Relaxed structures: Fm-3m Rb2PtCl6(110) on R-3m Ba3As2O8(01-12)

2 cells of Rb2PtCl6(110) on 3 of Ba3As2O8(01-12), with [001] along [20-2-1]; the film is strained by +1.3% and −2.8% in the plane and +0.9% along its normal. The learned potential PET-MAD placed the film on the substrate, for up to three pairs of terminations. DFT then relaxed up to 6 Å on each side of the interface, with the rest of the substrate held and the rest of the film rigid, and the same atoms of each slab alone.

The interface (24 As, 36 Ba, 72 Cl, 96 O, 12 Pt and 24 Rb atoms), relaxed in r2SCAN+rVV10:
264
Lattice="5.7519 7.8091 0 -11.5038 7.8091 0 0 0 53.76" pbc="T T F"
O -5.755 6.041 6.864
O -0.003 6.041 6.864
O -5.755 13.851 6.864
Ba -2.878 5.348 7.382
Ba 2.874 5.348 7.382
Ba -2.878 13.157 7.382
O -0.009 1.013 7.645
O -5.761 8.822 7.645
O -0.009 8.822 7.645
As -5.756 7.21 8.082
As -0.004 7.21 8.082
As -5.756 15.02 8.082
O -4.305 3.78 8.946
O -1.448 3.78 8.946
O 1.447 3.78 8.946
O -7.2 11.589 8.946
O -4.305 11.589 8.946
O -1.448 11.589 8.946
O -10.097 6.942 9.058
O -7.161 6.939 9.063
O -4.345 6.942 9.058
O -1.409 6.939 9.063
O 1.406 6.942 9.058
O 4.342 6.939 9.063
Ba -8.626 9.29 9.104
Ba -2.874 9.29 9.104
Ba 2.878 9.29 9.104
As 0 3.589 9.815
As -5.752 11.398 9.815
As 0 11.398 9.815
O 0.002 2.083 10.589
O -5.75 9.892 10.589
O 0.002 9.892 10.589
Ba -2.875 5.319 10.929
Ba 2.877 5.319 10.929
Ba -2.875 13.129 10.929
O -5.754 4.791 11.033
O -0.002 4.791 11.033
O -5.754 12.6 11.033
O -8.628 8.066 11.479
O -2.876 8.066 11.479
O 2.876 8.066 11.479
Ba -5.751 7.519 11.611
Ba 0.001 7.519 11.611
Ba -5.751 15.328 11.611
O -2.875 2.972 11.969
O -8.627 10.781 11.969
O -2.875 10.781 11.969
As -8.628 9.261 12.691
As -2.876 9.261 12.691
As 2.876 9.261 12.691
O -7.24 5.877 13.395
O -4.264 5.877 13.395
O -1.488 5.877 13.395
O 1.488 5.877 13.395
O 4.264 5.877 13.395
O -4.264 13.686 13.395
Ba 0 3.573 13.529
Ba -5.752 11.382 13.529
Ba 0 11.382 13.529
O -1.488 1.268 13.663
O -10.016 9.078 13.663
O -7.24 9.078 13.663
O -4.264 9.078 13.663
O -1.488 9.078 13.663
O 1.488 9.078 13.663
As -2.876 5.693 14.367
As 2.876 5.693 14.367
As -2.876 13.502 14.367
O -2.876 4.159 15.088
O 2.876 4.159 15.088
O -2.876 11.969 15.088
Ba -5.752 7.438 15.382
Ba 0 7.438 15.382
Ba -5.752 15.247 15.382
O -8.628 6.899 15.572
O -2.876 6.899 15.572
O 2.876 6.899 15.572
O 0 2.364 15.995
O -5.752 10.173 15.995
O 0 10.173 15.995
Ba -8.628 9.634 16.184
Ba -2.876 9.634 16.184
Ba 2.876 9.634 16.184
O -5.752 5.104 16.478
O 0 5.104 16.478
O -5.752 12.913 16.478
As 0 3.571 17.199
As -5.752 11.38 17.199
As 0 11.38 17.199
O -10.116 7.995 17.904
O -7.14 7.995 17.904
O -4.364 7.995 17.904
O -1.388 7.995 17.904
O 1.388 7.995 17.904
O 4.364 7.995 17.904
Ba -2.876 5.691 18.037
Ba 2.876 5.691 18.037
Ba -2.876 13.5 18.037
O -4.364 3.387 18.171
O -1.388 3.387 18.171
O 1.388 3.387 18.171
O -7.14 11.196 18.171
O -4.364 11.196 18.171
O -1.388 11.196 18.171
As 0 0.002 18.876
As -5.752 7.811 18.876
As 0 7.811 18.876
O 0.035 6.262 19.526
O -5.744 6.285 19.577
O -5.749 14.115 19.63
Ba -2.893 9.547 19.899
Ba 2.861 9.543 19.933
Ba -8.611 9.541 19.991
O 0.01 1.21 20.073
O -5.769 8.998 20.084
O -0.01 8.982 20.122
O 2.783 4.442 20.527
O -2.8 4.451 20.494
O -2.785 12.323 20.538
Ba -0.025 3.966 20.581
Ba -5.745 3.988 20.658
Ba -5.711 11.726 20.709
O -2.683 7.159 20.841
O 2.846 7.171 20.956
O -8.675 7.21 21.144
As -2.786 5.693 21.671
As 2.811 5.664 21.716
As -2.839 13.46 21.813
O -4.125 10.075 22.226
Ba -5.743 15.448 22.357
O -1.457 2.12 22.483
O -4.264 5.568 22.479
Ba -5.711 7.839 22.517
O -7.251 10.187 22.455
O 1.528 10.306 22.462
O -1.39 5.448 22.603
O 1.39 5.47 22.622
Ba -0.109 7.873 22.61
O -7.247 13.286 22.576
O -7.139 5.493 22.67
O -4.278 13.193 22.67
O -9.951 9.747 22.763
O -1.517 10.258 23.194
As -2.878 2.067 23.442
As -3.112 9.743 23.583
As -8.455 9.768 23.612
O -3.062 8.074 23.749
O 2.469 8.322 23.943
Ba 0.135 3.737 24.13
Ba -5.433 4.137 24.238
O -7.909 8.34 24.3
Ba -6.034 11.868 24.363
O -2.611 3.192 24.68
O -8.631 11.019 24.739
O -3.927 10.473 24.882
Cl -4.505 14.163 25.793
Cl 4.124 7.795 25.871
Cl 0.755 9.565 26.197
Cl -1.825 11.825 26.415
Rb -7.581 7.359 27.215
Cl -10.56 9.087 27.506
Cl -7.067 12.795 27.479
Pt -5.913 14.843 27.51
Rb -2.083 2.845 27.568
Cl -4.692 4.845 27.57
Rb -4.392 10.779 27.828
Rb 1.387 6.893 27.874
Pt -0.348 10.788 27.873
Cl -1.731 8.939 28.063
Cl -4.415 13.963 29.149
Cl 4.198 7.787 29.24
Cl 1.116 9.851 29.443
Cl 1.144 4.031 29.536
Cl -1.573 5.86 29.498
Cl -4.687 7.886 29.522
Cl -7.343 9.82 29.528
Cl -1.487 11.879 29.578
Rb -10.281 8.841 31.144
Cl -1.571 3.056 31.171
Rb -4.502 4.965 31.216
Pt -0.228 4.959 31.18
Cl 1.122 6.86 31.207
Cl -7.359 6.997 31.225
Pt -5.994 8.87 31.185
Cl -4.623 10.766 31.177
Rb -7.361 12.808 31.169
Rb -1.696 8.899 31.302
Cl 1.127 4.036 32.836
Cl -1.59 5.91 32.831
Cl -4.625 7.941 32.836
Cl -7.342 9.815 32.831
Cl 4.168 7.861 33.037
Cl 1.129 9.892 33.041
Cl -1.583 11.766 33.037
Cl -4.623 13.796 33.041
Rb -1.673 3.031 34.691
Cl -4.618 4.909 34.691
Rb -7.425 6.936 34.691
Rb 1.212 6.914 34.69
Cl -10.37 8.813 34.691
Cl -1.594 8.941 34.691
Rb -4.54 10.819 34.69
Pt -0.229 10.829 34.691
Cl -7.346 12.845 34.691
Pt -5.981 14.733 34.691
Cl 4.162 7.862 36.339
Cl 1.127 9.893 36.344
Cl -1.59 11.767 36.339
Cl -4.625 13.798 36.344
Cl -1.584 5.909 36.545
Cl -7.335 9.813 36.545
Cl 1.129 4.035 36.55
Cl -4.623 7.939 36.55
Cl -1.594 3.084 38.2
Rb -4.54 4.962 38.199
Pt -0.229 4.972 38.2
Cl 1.134 6.861 38.2
Cl -7.346 6.989 38.2
Rb -10.292 8.867 38.199
Pt -5.981 8.877 38.2
Rb -1.673 8.888 38.2
Cl -4.618 10.765 38.2
Rb -7.425 12.793 38.2
Cl -1.59 5.91 39.848
Cl -7.342 9.815 39.848
Cl 1.127 4.036 39.853
Cl -4.625 7.941 39.853
Cl 4.168 7.861 40.054
Cl 1.129 9.892 40.059
Cl -1.583 11.766 40.054
Cl -4.623 13.796 40.059
Rb -1.672 3.044 41.697
Cl -4.628 4.921 41.697
Rb -7.423 6.949 41.697
Rb 1.209 6.906 41.698
Cl -10.38 8.825 41.697
Cl -1.585 8.934 41.697
Rb -4.543 10.811 41.698
Pt -0.228 10.83 41.711
Cl -7.337 12.839 41.697
Pt -5.98 14.734 41.711
Cl 4.18 7.86 43.383
Cl 1.113 9.899 43.387
Cl -1.572 11.765 43.383
Cl -4.639 13.804 43.387
Cl 1.119 4.054 43.537
Cl -1.58 5.899 43.531
Cl -4.633 7.959 43.537
Cl -7.332 9.804 43.531
Rb -4.427 5.059 45.098
Rb -1.791 8.8 45.101
Rb -10.178 8.964 45.098
Rb -7.543 12.705 45.101
Cl -1.57 3.057 45.214
Pt -0.232 4.976 45.218
Cl 1.1 6.897 45.225
Cl -7.322 6.961 45.214
Pt -5.984 8.88 45.218
Cl -4.652 10.802 45.225
Cl 1.136 4.032 46.847
Cl -1.61 5.918 46.839
Cl -4.616 7.937 46.847
Cl -7.361 9.822 46.839

The strained slab of Fm-3m Rb2PtCl6(110) alone (72 Cl, 12 Pt and 24 Rb atoms), relaxed in r2SCAN+rVV10:
108
Lattice="5.7519 7.8091 0 -11.5038 7.8091 0 0 0 34.56" pbc="T T F"
Cl 4.148 7.865 6.9
Cl 1.128 9.894 6.898
Cl -1.605 11.769 6.899
Cl -4.624 13.799 6.899
Cl -4.655 4.94 8.537
Cl -10.406 8.845 8.538
Cl -1.57 8.916 8.54
Pt -0.237 10.833 8.523
Cl -7.322 12.822 8.541
Pt -5.988 14.738 8.524
Rb -1.811 2.939 8.616
Rb -7.562 6.843 8.616
Rb 1.339 7.013 8.618
Rb -4.414 10.917 8.619
Cl 4.164 7.855 10.204
Cl 1.116 9.907 10.203
Cl -1.588 11.759 10.204
Cl -4.636 13.811 10.203
Cl 1.114 4.043 10.357
Cl -1.581 5.906 10.354
Cl -4.639 7.947 10.357
Cl -7.333 9.81 10.354
Cl -1.587 3.077 12.027
Rb -4.541 4.953 12.017
Pt -0.236 4.974 12.017
Cl 1.116 6.872 12.029
Cl -7.339 6.981 12.027
Rb -10.294 8.858 12.016
Pt -5.987 8.879 12.017
Rb -1.682 8.901 12.017
Cl -4.636 10.777 12.029
Rb -7.435 12.805 12.018
Cl 1.121 4.038 13.67
Cl -1.596 5.912 13.665
Cl -4.631 7.942 13.67
Cl -7.348 9.816 13.665
Cl 4.162 7.863 13.871
Cl 1.123 9.893 13.876
Cl -1.589 11.767 13.871
Cl -4.629 13.798 13.876
Rb -1.679 3.033 15.526
Cl -4.624 4.91 15.526
Rb -7.431 6.938 15.526
Rb 1.206 6.916 15.524
Cl -10.376 8.815 15.526
Cl -1.6 8.943 15.526
Rb -4.546 10.82 15.524
Pt -0.235 10.83 15.525
Cl -7.352 12.847 15.526
Pt -5.987 14.735 15.525
Cl 4.156 7.864 17.174
Cl 1.121 9.895 17.179
Cl -1.596 11.768 17.174
Cl -4.631 13.799 17.179
Cl 1.123 4.036 17.385
Cl -1.589 5.91 17.38
Cl -4.629 7.941 17.385
Cl -7.341 9.815 17.38
Cl -1.6 3.086 19.034
Rb -4.546 4.964 19.033
Pt -0.235 4.973 19.034
Cl 1.128 6.862 19.034
Cl -7.352 6.99 19.034
Rb -10.298 8.868 19.033
Pt -5.987 8.878 19.034
Rb -1.679 8.89 19.034
Cl -4.624 10.767 19.034
Rb -7.431 12.794 19.034
Cl 1.121 4.038 20.687
Cl -1.596 5.912 20.683
Cl -4.631 7.942 20.687
Cl -7.348 9.816 20.683
Cl 4.162 7.863 20.889
Cl 1.123 9.893 20.893
Cl -1.589 11.767 20.889
Cl -4.629 13.798 20.893
Rb -1.678 3.046 22.532
Cl -4.634 4.922 22.531
Rb 1.203 6.908 22.532
Rb -7.43 6.95 22.532
Cl -10.386 8.827 22.531
Cl -1.591 8.936 22.531
Rb -4.549 10.812 22.532
Pt -0.234 10.831 22.546
Cl -7.343 12.84 22.531
Pt -5.986 14.736 22.546
Cl 4.174 7.862 24.218
Cl 1.107 9.901 24.222
Cl -1.578 11.767 24.218
Cl -4.645 13.805 24.222
Cl 1.113 4.056 24.372
Cl -1.586 5.901 24.366
Cl -4.639 7.96 24.372
Cl -7.338 9.805 24.366
Rb -4.433 5.061 25.932
Rb -1.797 8.802 25.936
Rb -10.185 8.965 25.932
Rb -7.549 12.707 25.936
Cl -1.576 3.058 26.049
Cl -7.328 6.963 26.049
Pt -0.238 4.977 26.053
Cl 1.094 6.899 26.06
Pt -5.99 8.882 26.053
Cl -4.658 10.803 26.06
Cl 1.13 4.034 27.681
Cl -1.616 5.919 27.674
Cl -4.622 7.939 27.681
Cl -7.367 9.824 27.674
